Relaxed point defects in Cs8PbSn3Te12 (P1)

Each is one defect in a periodic cell, named by the atoms that it adds and removes. Nearby atoms may have rearranged, and its site needn't be the most stable one. Unless it was free, the lattice is the bulk crystal's, which may come from another functional.

One Te vacancy (Cs24Pb3Sn9Te35), relaxed in HSE06+D3(BJ):
71
Lattice="-6.9638 -9.5257 -9.2973 12.2676 -1.3141 -9.3515 7.9418 -14.2651 -0.2647" pbc="T T T"
Te 7.642 -20.426 -16.287
Te 3.67 -13.388 -16.026
Sn 7.18 -17.812 -15.908
Cs 11.37 -20.593 -15.793
Sn 3.212 -10.776 -15.715
Cs 7.436 -13.326 -15.567
Te 4.989 -17.532 -14.205
Te 12.738 -17.159 -14.225
Te 8.641 -9.861 -14.181
Te 9.103 -16.749 -14.14
Te 0.997 -10.365 -14.059
Te 5.08 -9.695 -13.895
Cs 6.621 -20.942 -12.713
Cs 10.39 -13.072 -12.463
Sn 14.591 -16.039 -12.411
Cs 2.722 -13.799 -12.426
Pb 6.905 -16.408 -12.293
Pb 10.455 -8.321 -12.275
Cs 6.328 -6.306 -12.296
Te 10.38 -20.949 -12.169
Sn 2.872 -9.303 -12.227
Te 14.137 -13.428 -12.087
Te 6.43 -13.72 -11.984
Te -1.119 -14.117 -11.95
Cs 10.856 -17.611 -10.7
Cs 14.505 -10.039 -10.613
Cs 3.136 -18.067 -10.439
Cs -0.872 -10.781 -10.404
Cs 6.909 -10.48 -10.436
Cs 10.627 -3.117 -10.419
Te 14.746 -17.635 -10.252
Te 7.006 -18.2 -10.186
Te -0.782 -18.295 -10.071
Te 3.011 -10.881 -10.066
Te 10.705 -10.179 -10.147
Te -4.761 -11.395 -9.99
Te 17.976 -14.007 -8.892
Te 10.184 -14.363 -8.848
Te 13.969 -6.649 -8.767
Te 2.534 -14.723 -8.698
Te -1.511 -7.44 -8.673
Te 6.307 -7.176 -8.615
Cs 2.608 -22.165 -8.523
Cs 6.38 -14.727 -8.353
Cs 14.088 -14.273 -8.434
Cs -1.35 -14.916 -8.277
Cs 2.354 -7.589 -8.231
Cs 10.14 -7.128 -8.142
Te -0.932 -11.557 -6.756
Te 6.769 -11.387 -6.778
Te 2.942 -4.267 -6.814
Te 3.182 -18.897 -6.722
Sn 10.374 -15.938 -6.684
Cs 10.606 -11.414 -6.59
Cs 6.93 -18.934 -6.477
Sn 2.693 -16.271 -6.515
Cs 2.808 -11.736 -6.356
Sn -1.384 -8.928 -6.402
Sn 6.421 -8.761 -6.445
Cs 6.666 -4.251 -6.277
Te 8.161 -15.647 -5.001
Te 12.27 -14.867 -4.891
Te 4.223 -8.245 -4.785
Te 4.548 -15.119 -4.706
Te 0.515 -7.878 -4.651
Te 8.329 -7.743 -4.62
Cs 5.789 -11.652 -3.167
Cs 2.208 -4.664 -3.211
Pb 10.036 -14.402 -3.115
Te 9.561 -11.703 -2.954
Sn 6.133 -7.234 -2.965
